Relaxed structures from a DFT study of an O vacancy holding one H in amorphous InGaZnO4 (cooled at 3 K/ps)

They can include metastable forms and reference structures, such as a clean host or a free molecule. Learned potentials proposed many of the starting structures, and made any amorphous part.

A periodic cell (Ga24HIn24O95Zn24, charge +1), relaxed in r2SCAN:
168
Lattice="12.854 0 0 0 12.854 0 0 0 12.854" pbc="T T T"
In 3.322 4.006 0.016
O 0.25 7.857 0.045
O 10.312 0.343 0.342
O 12.641 2.476 0.458
In 6.12 11.847 0.46
O 10.633 9.867 0.573
O 1.935 12.813 0.669
O 5.036 2.996 0.848
Zn 1.297 6.21 0.85
In 11.664 11.583 0.76
Ga 11.925 4.114 0.876
O 10.155 7.129 0.97
Ga 11.578 8.382 0.974
Ga 1.748 8.93 0.971
O 0.44 10.257 1.122
O 7.949 10.962 1.139
In 3.655 1.063 1.279
O 7.279 6.835 1.257
O 7.802 2.624 1.42
In 5.424 5.947 1.351
Zn 9.6 1.76 1.487
O 2.424 2.79 1.535
Zn 8.51 4.482 1.738
In 7.005 8.921 1.662
O 3.376 5.341 1.764
O 2.936 10.174 1.758
O 10.415 3.639 1.866
O 0.068 5.203 1.928
O 5.548 0.438 2.034
In 0.732 1.732 2.152
O 4.907 7.912 2.152
O 1.75 7.548 2.274
O 12.527 12.743 2.342
O 5.761 10.515 2.431
In 1.466 11.479 2.518
In 6.035 2.65 2.714
Ga 4.274 9.548 2.779
O 6.114 4.783 2.937
O 11.852 8.234 2.884
Zn 8.837 10.925 2.877
Zn 3.382 6.896 3.037
O 2.33 0.46 3.099
In 9.921 7.138 3.136
O 8.56 8.923 3.072
Zn 2.962 3.998 3.194
O 10.082 1.068 3.256
O 8.714 5.446 3.45
O 10.685 11.018 3.489
In 0.3 6.457 3.62
Zn 6.028 12.14 3.568
O 4.179 2.569 3.75
O 12.737 2.624 3.849
Ga 11.363 12.721 3.788
In 10.998 3.799 3.901
Ga 7.026 5.74 4.217
O 7.812 12.005 4.231
Ga 11.583 9.57 4.288
O 0.599 10.487 4.262
Ga 3.481 1.023 4.406
O 11.325 5.791 4.357
O 6.847 2.058 4.51
O 3.698 9.442 4.53
O 1.738 4.699 4.598
In 8.661 1.25 4.703
O 3.919 6.349 4.734
O 6.741 7.502 4.731
O 4.471 12.355 4.723
O 10.26 8.18 5.033
Zn 8.287 8.629 5.002
Zn 1.831 9.174 5.096
O 1.142 7.418 5.257
O 12.104 0.234 5.422
Zn 1.109 2.917 5.357
O 9.928 2.946 5.446
In 4.888 7.979 5.684
O 2.432 1.491 5.826
Ga 2.388 6.079 5.847
O 6.755 4.948 5.868
Zn 6.331 3.058 6.017
Ga 3.998 11.17 6.038
O 11.671 10.133 6.105
Zn 8.114 11.568 6.111
Zn 10.978 6.79 6.303
In 0.313 11.552 6.291
O 9.169 0.24 6.411
Zn 11.3 1.675 6.403
O 5.319 9.978 6.499
O 8.467 9.745 6.613
O 2.253 10.636 6.581
O 0.132 2.618 7.101
O 3.38 7.278 7.094
O 4.916 2.724 7.233
O 11.325 5.11 7.217
Ga 3.542 1.554 7.299
Ga 10.316 9.683 7.271
In 9.5 4.02 7.356
O 1.456 5.427 7.377
Ga 6.901 5.861 7.441
O 6.155 7.575 7.549
O 3.998 12.557 7.467
O 7.647 2.823 7.629
Ga 0.015 4.358 7.803
O 8.671 5.909 7.783
O 10.744 8.017 7.832
In 6.736 9.599 7.924
Zn 8.529 1.079 7.964
O 10.36 2.224 7.979
O 7.005 11.845 8.174
O 10.206 11.093 8.448
O 0.556 12.072 8.408
Zn 1.632 6.994 8.541
O 2.554 2.303 8.623
In 4.524 6.944 8.8
In 2.336 10.815 8.793
Ga 5.303 12.261 8.799
O 5.858 5.194 8.866
In 0.733 1.416 8.975
In 6.036 2.972 8.998
O 2.043 8.777 9.182
Zn 2.597 4.037 9.546
O 4.369 10.808 9.511
Zn 8.543 11.373 9.47
O 5.177 1.055 9.606
O 0.48 3.954 9.614
Zn 9.107 6.269 9.606
Zn 11.306 7.896 9.636
Ga 10.239 2.212 9.79
O 9.77 4.204 9.771
O 2.997 5.936 9.755
O 7.589 9.595 9.756
O 8.866 0.881 9.857
In 11.599 11.56 9.945
O 11.819 1.132 10.043
O 0.146 6.849 10.029
O 12.048 9.566 10.317
O 2.097 0.507 10.517
O 4.972 8.175 10.492
H 10.195 7.047 10.581
Ga 3.746 1.292 10.787
O 6.75 3.397 10.88
Ga 0.218 5.244 10.937
O 7.581 6.773 10.895
O 3.55 3.103 11.021
Zn 6.354 5.275 10.983
In 0.941 8.72 10.989
Ga 6.749 8.604 11.054
O 2.235 10.643 11.101
O 9.627 11.526 11.118
Ga 4.019 9.774 11.192
Zn 3.374 6.691 11.534
Ga 9.87 4.219 11.597
Ga 9.106 0.396 11.698
O 10.007 2.362 11.711
O 12.58 12.194 11.792
Ga 1.591 12.202 11.867
O 11.608 4.837 12.039
Zn 11.859 1.315 12.05
O 1.721 5.291 12.087
O 4.837 5.594 12.223
O 2.794 8.417 12.235
O 5.543 10.135 12.184
O 7.391 0.356 12.288
O 4.608 0.572 12.296
In 6.482 2.169 12.487
O 7.954 8.713 12.485
Zn 9.04 10.309 12.491
O 8.68 5.015 12.687
Ga 8.568 6.899 12.751

A periodic cell (Ga24HIn24O95Zn24, charge +1), relaxed in HSE06:
168
Lattice="12.854 0 0 0 12.854 0 0 0 12.854" pbc="T T T"
In 3.323 4.008 0.04
O 0.23 7.883 0.046
O 10.314 0.342 0.323
In 6.124 11.848 0.443
O 12.643 2.459 0.488
O 10.643 9.905 0.585
In 11.686 11.605 0.744
O 1.957 12.791 0.663
O 5.038 2.982 0.85
Zn 1.234 6.231 0.829
Ga 11.931 4.095 0.894
O 10.143 7.171 0.977
Ga 11.569 8.412 0.984
Ga 1.744 8.932 0.973
O 0.444 10.268 1.119
O 7.936 10.962 1.145
O 7.258 6.862 1.236
In 3.657 1.059 1.264
O 7.799 2.621 1.412
In 5.423 5.957 1.357
Zn 9.599 1.748 1.493
O 2.428 2.77 1.535
Zn 8.52 4.474 1.745
In 7.012 8.93 1.657
O 3.405 5.317 1.781
O 2.918 10.154 1.795
O 10.424 3.628 1.889
O 0.06 5.2 1.937
O 5.536 0.416 2.008
In 0.741 1.726 2.17
O 4.892 7.898 2.155
O 1.738 7.533 2.259
O 12.526 12.74 2.344
O 5.756 10.488 2.421
In 1.463 11.477 2.517
In 6.041 2.653 2.704
Ga 4.275 9.53 2.784
O 6.139 4.784 2.918
O 11.847 8.243 2.889
Zn 8.825 10.928 2.894
Zn 3.37 6.882 3.031
O 2.32 0.452 3.096
In 9.923 7.151 3.135
O 8.55 8.923 3.073
Zn 2.985 3.986 3.205
O 10.065 1.031 3.258
O 8.71 5.481 3.438
O 10.673 11.014 3.52
Zn 6.013 12.119 3.545
In 0.296 6.463 3.613
O 4.197 2.541 3.735
Ga 11.364 12.709 3.792
O 12.742 2.619 3.855
In 11.023 3.804 3.908
Ga 7.027 5.746 4.211
O 7.788 12.007 4.24
O 11.331 5.791 4.34
Ga 11.577 9.57 4.294
O 0.596 10.494 4.264
Ga 3.481 1.006 4.394
O 6.881 2.093 4.49
O 3.706 9.418 4.533
O 1.751 4.691 4.602
In 8.664 1.244 4.703
O 3.909 6.354 4.738
O 6.732 7.498 4.745
O 4.456 12.332 4.706
O 10.257 8.174 5.031
Zn 8.281 8.626 5.001
Zn 1.836 9.181 5.082
O 1.151 7.417 5.233
O 12.097 0.216 5.43
Zn 1.124 2.921 5.364
O 9.946 2.944 5.434
In 4.878 7.968 5.688
O 2.463 1.509 5.818
Ga 2.383 6.08 5.843
O 6.753 4.954 5.858
Zn 6.338 3.063 6.01
Ga 4.003 11.174 6.048
O 11.684 10.114 6.114
Zn 8.072 11.584 6.125
Zn 10.97 6.794 6.316
In 0.308 11.541 6.29
O 9.141 0.247 6.411
Zn 11.319 1.689 6.4
O 5.306 9.965 6.509
O 8.466 9.755 6.609
O 2.254 10.654 6.582
O 0.143 2.621 7.111
O 3.391 7.263 7.103
O 4.933 2.727 7.24
O 11.325 5.099 7.207
Ga 3.557 1.565 7.298
In 9.508 4.014 7.341
Ga 10.313 9.686 7.267
O 1.439 5.441 7.366
Ga 6.899 5.853 7.434
O 4.032 12.577 7.439
O 6.154 7.563 7.55
O 7.657 2.832 7.63
Ga 0.016 4.36 7.806
O 8.665 5.881 7.78
O 10.726 8.024 7.84
In 6.737 9.581 7.905
Zn 8.562 1.099 7.974
O 10.367 2.238 7.981
O 6.993 11.818 8.184
O 0.563 12.066 8.4
O 10.215 11.086 8.454
O 2.553 2.295 8.62
Zn 1.639 6.989 8.551
In 4.532 6.931 8.8
In 2.317 10.797 8.787
Ga 5.294 12.261 8.793
O 5.862 5.19 8.863
In 0.751 1.39 8.97
In 6.056 2.967 8.991
O 2.014 8.784 9.18
O 4.334 10.825 9.498
Zn 8.54 11.327 9.465
O 5.168 1.06 9.592
O 0.482 3.984 9.616
Zn 2.585 4.031 9.57
Zn 9.094 6.246 9.607
Zn 11.313 7.91 9.638
O 7.577 9.563 9.731
Ga 10.26 2.232 9.796
O 9.785 4.209 9.79
O 3.008 5.939 9.754
O 8.89 0.911 9.867
O 11.84 1.149 10.033
O 0.149 6.862 10.05
In 11.589 11.555 9.955
O 12.053 9.578 10.331
O 2.103 0.51 10.518
O 4.971 8.183 10.481
H 10.188 7.043 10.584
Ga 3.746 1.305 10.783
O 6.711 3.384 10.884
Ga 0.225 5.256 10.945
O 7.574 6.761 10.904
O 3.512 3.102 11.05
Zn 6.335 5.265 10.989
Ga 6.752 8.582 11.037
In 0.939 8.731 10.99
O 2.231 10.642 11.094
O 9.613 11.525 11.109
Ga 4.015 9.786 11.176
Zn 3.368 6.689 11.54
Ga 9.895 4.229 11.612
Ga 9.107 0.396 11.687
O 10.037 2.379 11.715
O 12.586 12.203 11.778
Ga 1.599 12.202 11.859
Zn 11.861 1.33 12.046
O 11.634 4.829 12.06
O 1.728 5.302 12.097
O 4.831 5.597 12.24
O 2.775 8.422 12.229
O 5.524 10.167 12.167
O 7.396 0.362 12.287
O 4.614 0.593 12.285
In 6.472 2.158 12.488
O 7.944 8.722 12.469
Zn 9.042 10.314 12.508
O 8.713 5.032 12.699
Ga 8.563 6.909 12.755

A periodic cell (Ga24HIn24O95Zn24, charge -1), relaxed in r2SCAN:
168
Lattice="12.854 0 0 0 12.854 0 0 0 12.854" pbc="T T T"
In 3.406 4.002 0.02
O 0.197 7.905 0.092
Ga 8.734 6.897 0.211
In 6.044 11.757 0.415
O 12.599 2.45 0.468
O 5.092 2.78 0.683
Ga 11.868 4.128 0.782
Zn 1.239 6.227 0.785
In 11.679 11.578 0.788
O 1.777 12.832 0.754
O 7.879 10.723 0.853
Ga 1.748 8.898 1
O 10.527 9.896 0.962
O 9.885 12.684 1.061
In 3.654 0.975 1.246
O 10.304 7.097 1.186
Ga 11.654 8.471 1.218
In 5.491 5.994 1.324
O 0.352 10.153 1.296
O 7.874 2.615 1.393
Zn 9.721 1.739 1.496
O 2.47 2.738 1.502
O 7.385 6.832 1.516
Zn 8.593 4.461 1.649
O 10.427 3.615 1.824
O 0.091 5.151 1.849
O 3.471 5.282 1.759
In 7.09 8.922 1.764
O 2.904 10.178 1.784
O 5.528 0.366 2.015
In 0.768 1.657 2.101
O 4.885 7.908 2.092
O 1.75 7.48 2.264
Zn 9.054 11.031 2.416
O 5.783 10.489 2.456
O 12.5 12.664 2.452
In 6.036 2.577 2.614
In 1.427 11.423 2.634
O 6.13 4.708 2.829
Ga 4.282 9.534 2.762
Zn 3.398 6.856 3.016
O 2.373 0.377 3.124
O 11.872 8.22 3.119
O 8.707 8.983 3.126
Zn 2.987 3.947 3.168
In 10.02 6.985 3.33
O 10.277 1.312 3.405
O 8.738 5.324 3.439
Zn 6.12 12.127 3.565
O 4.208 2.524 3.703
In 0.363 6.279 3.665
O 12.852 2.578 3.803
O 8.004 12.133 3.826
In 11.005 3.586 3.904
Ga 11.368 12.755 3.905
O 10.551 11.04 3.975
Ga 7.036 5.682 4.112
O 11.39 5.578 4.27
Ga 3.538 0.984 4.397
O 6.85 2.056 4.434
O 0.552 10.433 4.386
O 3.718 9.393 4.505
Ga 11.578 9.489 4.505
O 1.796 4.661 4.6
O 6.753 7.471 4.602
In 8.674 1.321 4.716
O 3.976 6.33 4.709
O 4.566 12.343 4.757
Zn 8.3 8.553 4.989
Zn 1.879 9.127 5.133
O 1.239 7.361 5.221
O 10.214 7.95 5.271
Zn 8.912 11.326 5.345
Zn 1.117 2.858 5.36
O 12.201 0.213 5.506
O 9.976 2.924 5.586
In 4.95 7.959 5.676
O 2.462 1.465 5.798
O 6.696 4.932 5.758
Ga 2.474 6.057 5.853
Zn 6.356 3.043 5.969
Ga 4.034 11.185 6.084
O 9.26 0.108 6.25
O 11.719 9.919 6.36
In 0.308 11.468 6.361
Zn 11.253 1.557 6.504
O 8.572 9.804 6.517
O 5.303 9.945 6.516
O 2.287 10.593 6.588
Zn 10.521 6.707 6.764
O 0.115 2.649 7.103
O 3.488 7.224 7.113
O 4.955 2.623 7.173
Ga 3.539 1.53 7.289
Ga 6.97 5.835 7.318
O 11.301 5.088 7.438
O 1.494 5.456 7.375
O 7.67 2.662 7.547
O 6.302 7.606 7.45
Ga 10.261 9.682 7.499
O 3.961 12.543 7.501
In 9.566 3.811 7.638
O 8.756 5.81 7.638
Ga 0.064 4.39 7.82
In 6.866 9.767 7.824
Zn 8.476 0.784 7.867
O 10.302 1.891 8.088
O 6.927 11.916 8.198
O 10.264 8.035 8.322
O 0.604 12.112 8.389
Zn 1.781 7.009 8.541
O 10.151 11.165 8.543
O 2.564 2.32 8.591
O 5.883 5.077 8.641
In 4.73 6.911 8.794
In 2.302 10.812 8.809
In 0.728 1.461 8.934
In 6.093 2.902 8.924
Ga 5.273 12.283 8.855
O 2.128 8.775 9.216
Zn 8.989 6.755 9.454
O 0.569 3.98 9.617
Zn 2.671 4.031 9.557
O 4.284 10.885 9.575
Zn 8.485 11.505 9.639
O 5.145 1.077 9.666
O 3.117 5.921 9.722
O 8.635 0.629 9.818
O 7.524 9.743 9.777
O 9.724 3.682 9.874
O 11.848 1.046 10.022
Ga 10.03 1.864 9.977
In 11.616 11.656 9.958
O 0.098 6.917 10.08
Zn 11.178 8.089 10.096
O 12.302 9.733 10.094
O 7.176 6.965 10.225
O 2.009 0.569 10.548
O 4.819 8.206 10.475
Ga 3.723 1.241 10.849
O 6.748 3.454 10.798
Ga 0.286 5.283 10.92
Zn 6.497 5.331 10.899
Ga 9.923 5.12 11.007
Ga 6.646 8.64 10.992
In 0.976 8.709 10.994
O 3.514 3.049 11.06
Ga 3.958 9.8 11.181
O 2.19 10.654 11.182
O 9.776 11.425 11.295
H 10.276 8.514 11.409
Zn 3.485 6.727 11.495
Zn 12.001 1.361 11.944
O 10.013 1.65 11.949
O 11.628 4.832 11.929
Ga 1.613 12.244 11.91
O 12.561 12.232 11.891
O 1.801 5.33 12.06
O 5.517 10.037 12.146
Ga 9.092 0.038 12.18
O 4.954 5.602 12.205
O 4.293 0.155 12.271
O 7.289 0.3 12.301
O 2.761 8.394 12.276
Zn 9.263 9.83 12.305
In 6.798 2.278 12.426
O 7.896 8.418 12.412
O 8.688 5.13 12.549

A periodic cell (Ga24HIn24O95Zn24, charge -1), relaxed in HSE06:
168
Lattice="12.854 0 0 0 12.854 0 0 0 12.854" pbc="T T T"
In 3.41 4.023 0.036
O 0.157 7.932 0.135
Ga 8.714 6.921 0.245
O 12.643 2.457 0.443
In 6.056 11.768 0.387
O 5.098 2.794 0.691
O 1.835 12.835 0.731
Ga 11.885 4.113 0.777
Zn 1.199 6.254 0.778
O 7.862 10.723 0.844
In 11.681 11.583 0.803
Ga 1.714 8.9 1.036
O 10.534 9.908 0.961
O 9.883 12.675 1.029
In 3.687 1.005 1.222
Ga 11.597 8.454 1.242
In 5.477 6.031 1.345
O 10.258 7.11 1.266
O 0.357 10.194 1.332
O 7.87 2.615 1.362
Zn 9.703 1.728 1.466
O 2.502 2.747 1.502
O 7.344 6.909 1.52
Zn 8.623 4.447 1.635
O 10.448 3.594 1.81
O 0.112 5.124 1.843
O 3.481 5.285 1.778
In 7.12 8.965 1.821
O 2.894 10.161 1.804
O 5.54 0.367 1.986
In 0.802 1.704 2.086
O 4.822 7.903 2.098
O 1.71 7.472 2.289
O 5.77 10.485 2.448
Zn 9.042 11.098 2.398
O 12.534 12.726 2.414
In 6.062 2.599 2.607
In 1.478 11.493 2.567
O 6.131 4.723 2.813
Ga 4.279 9.53 2.77
Zn 3.376 6.861 3.029
O 2.398 0.423 3.098
Zn 3.048 3.958 3.192
O 11.814 8.279 3.162
O 8.687 9.102 3.191
O 10.259 1.349 3.391
O 8.729 5.325 3.404
In 10.049 6.954 3.423
Zn 6.118 12.127 3.538
O 4.25 2.521 3.706
In 0.409 6.205 3.677
O 12.835 2.535 3.808
O 8 12.172 3.823
Ga 11.428 0.014 3.877
In 10.996 3.558 3.893
O 10.607 11.159 3.893
Ga 7.042 5.687 4.1
O 11.435 5.53 4.226
Ga 11.726 9.706 4.332
Ga 3.558 0.987 4.386
O 6.896 2.106 4.417
O 0.629 10.512 4.351
O 3.728 9.387 4.515
O 1.799 4.641 4.607
O 6.678 7.468 4.551
In 8.681 1.317 4.729
O 3.946 6.319 4.729
O 4.555 12.327 4.732
Zn 8.232 8.518 5.002
Zn 1.889 9.122 5.121
O 1.246 7.354 5.202
Zn 8.94 11.329 5.301
Zn 1.112 2.837 5.362
O 9.945 7.68 5.374
O 12.21 0.212 5.518
O 9.989 2.914 5.592
In 4.931 7.94 5.684
O 2.491 1.48 5.784
O 6.732 4.941 5.753
Ga 2.462 6.058 5.875
Zn 6.364 3.054 5.966
Ga 4.035 11.18 6.072
O 9.255 0.101 6.247
O 11.683 9.905 6.221
In 0.296 11.462 6.365
Zn 11.255 1.568 6.515
O 8.567 9.828 6.495
O 5.285 9.933 6.53
O 2.279 10.598 6.581
Zn 10.422 6.612 6.861
O 0.128 2.628 7.126
O 3.488 7.214 7.133
O 4.958 2.638 7.166
Ga 3.551 1.541 7.282
Ga 6.954 5.823 7.327
O 1.463 5.458 7.375
O 6.298 7.595 7.437
Ga 10.26 9.631 7.424
O 11.279 5.019 7.485
O 3.99 12.559 7.458
O 7.662 2.633 7.571
In 9.546 3.769 7.687
O 8.709 5.733 7.748
Ga 0.06 4.368 7.842
In 6.87 9.774 7.795
Zn 8.47 0.757 7.882
O 10.293 1.865 8.101
O 6.931 11.915 8.204
O 10.259 8.034 8.337
O 0.625 12.085 8.371
O 10.203 11.097 8.513
O 2.567 2.306 8.592
O 5.845 5.069 8.627
Zn 1.78 6.992 8.569
In 4.737 6.914 8.805
In 2.296 10.778 8.789
Ga 5.269 12.293 8.829
In 0.753 1.417 8.924
In 6.081 2.915 8.917
O 2.106 8.775 9.223
Zn 8.934 6.746 9.51
O 4.261 10.909 9.544
O 5.129 1.088 9.635
O 0.579 3.992 9.633
Zn 2.662 4.026 9.586
Zn 8.528 11.444 9.605
O 3.128 5.924 9.731
O 7.503 9.719 9.742
O 8.696 0.568 9.842
O 9.734 3.647 9.914
O 11.879 1.006 10.003
Ga 10.062 1.837 9.983
In 11.609 11.631 9.966
O 0.113 6.923 10.108
Zn 11.188 8.1 10.091
O 12.323 9.737 10.126
O 7.098 6.957 10.226
O 4.789 8.226 10.477
O 2.015 0.567 10.552
Ga 3.724 1.252 10.837
O 6.715 3.441 10.802
Ga 0.29 5.287 10.934
Zn 6.458 5.318 10.928
Ga 9.921 5.108 11.026
Ga 6.63 8.647 10.989
In 0.982 8.71 11.014
O 3.501 3.052 11.086
Ga 3.96 9.831 11.152
O 2.207 10.653 11.179
O 9.788 11.396 11.28
Zn 3.475 6.745 11.504
H 10.314 8.458 11.457
Zn 12.034 1.342 11.938
O 10.06 1.624 11.942
O 11.633 4.845 11.942
Ga 1.617 12.236 11.9
O 12.571 12.219 11.906
Ga 9.103 0.034 12.122
O 1.801 5.339 12.075
O 5.514 10.072 12.108
O 4.938 5.617 12.239
O 4.341 0.202 12.256
O 7.308 0.309 12.293
O 2.708 8.386 12.302
Zn 9.27 9.825 12.314
In 6.767 2.262 12.423
O 7.91 8.421 12.375
O 8.689 5.161 12.58

A periodic cell (Ga24HIn24O95Zn24, charge +1), relaxed in r2SCAN:
168
Lattice="12.854 0 0 0 12.854 0 0 0 12.854" pbc="T T T"
Ga 8.979 6.98 0.04
O 0.199 7.871 0.158
In 6.061 11.662 0.421
O 12.638 2.432 0.459
O 5.099 2.761 0.632
O 1.803 12.832 0.73
Ga 11.928 4.101 0.833
Zn 1.371 6.178 0.847
O 7.3 7.272 0.795
O 7.829 10.411 0.756
In 11.684 11.571 0.806
Ga 1.714 8.878 1.011
O 10.531 9.892 0.998
O 9.827 12.623 1.027
In 5.523 6.126 1.15
In 3.701 0.967 1.204
O 7.881 2.647 1.319
O 10.341 7.078 1.317
Ga 11.649 8.454 1.281
O 0.335 10.14 1.366
Zn 9.69 1.714 1.457
O 2.518 2.743 1.489
Zn 8.663 4.473 1.592
O 3.459 5.336 1.69
O 2.92 10.191 1.668
O 10.452 3.595 1.819
O 0.187 5.097 1.868
O 5.574 0.377 1.965
In 0.824 1.671 2.083
O 4.923 7.919 2.132
In 7.066 8.858 2.118
O 1.789 7.497 2.3
Zn 9.068 11.023 2.317
O 5.754 10.527 2.426
O 12.534 12.7 2.423
In 6.056 2.666 2.552
In 1.489 11.473 2.567
O 6.097 4.851 2.683
Ga 4.242 9.559 2.711
Zn 3.447 6.827 3.023
O 2.45 0.406 3.082
Zn 3.009 3.984 3.127
O 11.856 8.261 3.215
O 8.6 5.502 3.253
O 8.762 9.057 3.272
O 10.264 1.347 3.373
In 10.057 6.978 3.465
Zn 6.123 12.172 3.537
O 4.265 2.597 3.698
In 0.372 6.258 3.666
O 8.016 12.142 3.705
O 0.014 2.495 3.82
Ga 11.417 0 3.878
In 11.036 3.518 3.896
O 10.598 11.141 3.896
Ga 6.953 5.73 4.074
O 11.411 5.508 4.225
Ga 11.749 9.719 4.344
Ga 3.587 1.045 4.363
O 6.931 2.246 4.366
O 6.65 7.575 4.415
O 3.689 9.434 4.45
O 0.635 10.539 4.364
O 1.801 4.66 4.579
In 8.663 1.324 4.7
O 3.993 6.298 4.731
O 4.609 12.406 4.756
Zn 8.236 8.476 5.091
Zn 1.882 9.142 5.146
O 1.236 7.382 5.184
Zn 8.906 11.298 5.218
Zn 1.146 2.867 5.352
O 12.151 0.215 5.54
O 9.905 7.618 5.471
O 9.968 2.926 5.591
In 4.896 8.001 5.624
O 2.498 1.484 5.767
O 6.742 5.012 5.758
Ga 2.436 6.068 5.83
Zn 6.348 3.092 5.951
Ga 4.028 11.246 6.06
O 9.084 0.058 6.226
O 11.688 9.879 6.238
In 0.273 11.479 6.381
Zn 11.275 1.628 6.506
O 8.555 9.842 6.497
O 5.269 9.967 6.47
O 2.283 10.64 6.574
Zn 10.349 6.617 6.995
O 3.375 7.325 7.043
O 0.122 2.638 7.094
O 4.938 2.706 7.168
Ga 3.559 1.553 7.266
O 1.4 5.484 7.329
Ga 6.959 5.85 7.368
O 6.25 7.606 7.427
Ga 10.248 9.662 7.415
O 7.634 2.683 7.55
O 3.999 12.57 7.492
O 11.233 5.032 7.556
In 9.498 3.801 7.687
Ga 0.029 4.365 7.823
In 6.831 9.772 7.76
Zn 8.469 0.786 7.866
O 8.66 5.821 7.956
O 10.262 1.863 8.071
O 6.912 11.823 8.335
O 10.185 8.103 8.423
O 0.54 12.035 8.432
Zn 1.594 7.019 8.513
O 10.206 11.128 8.504
O 2.552 2.294 8.569
O 5.841 5.151 8.726
In 4.554 6.884 8.672
In 2.285 10.798 8.776
In 0.72 1.444 8.941
In 6.065 2.908 8.932
Ga 5.242 12.27 8.891
O 1.847 8.803 9.151
Zn 2.643 3.992 9.542
Zn 8.646 7.4 9.522
O 0.549 3.94 9.614
O 2.981 5.907 9.644
O 4.225 10.879 9.587
Zn 8.522 11.44 9.579
O 5.15 1.077 9.667
O 7.575 9.482 9.692
O 8.629 0.594 9.824
O 9.671 3.597 9.896
O 11.842 1.016 10.018
Ga 10.047 1.793 9.955
In 11.61 11.587 9.985
O 0.028 6.877 10.123
H 10.104 6.184 10.244
Zn 11.12 7.96 10.201
O 4.646 8.209 10.308
O 2.004 0.548 10.528
O 12.013 9.643 10.549
O 7.163 7.022 10.696
Ga 3.717 1.217 10.842
O 6.751 3.45 10.795
Zn 6.364 5.31 10.848
Ga 0.301 5.238 10.928
Ga 6.38 8.687 10.9
O 3.514 3.029 11.034
In 0.894 8.693 11.037
Ga 9.976 4.846 11.133
Ga 3.833 9.776 11.176
O 2.104 10.633 11.158
O 9.717 11.389 11.245
Zn 3.356 6.688 11.418
O 9.553 8.117 11.547
Zn 12.01 1.356 11.943
Ga 1.591 12.242 11.895
O 12.542 12.232 11.9
O 10.018 1.636 11.953
O 11.674 4.755 11.962
O 1.805 5.321 12.048
O 5.495 9.949 12.042
Ga 9.086 0.028 12.111
O 4.848 5.6 12.123
O 4.307 0.094 12.237
O 2.737 8.388 12.244
O 7.282 0.217 12.312
Zn 9.25 9.845 12.341
In 6.782 2.203 12.382
O 8.821 5.158 12.553
In 3.425 3.99 12.849
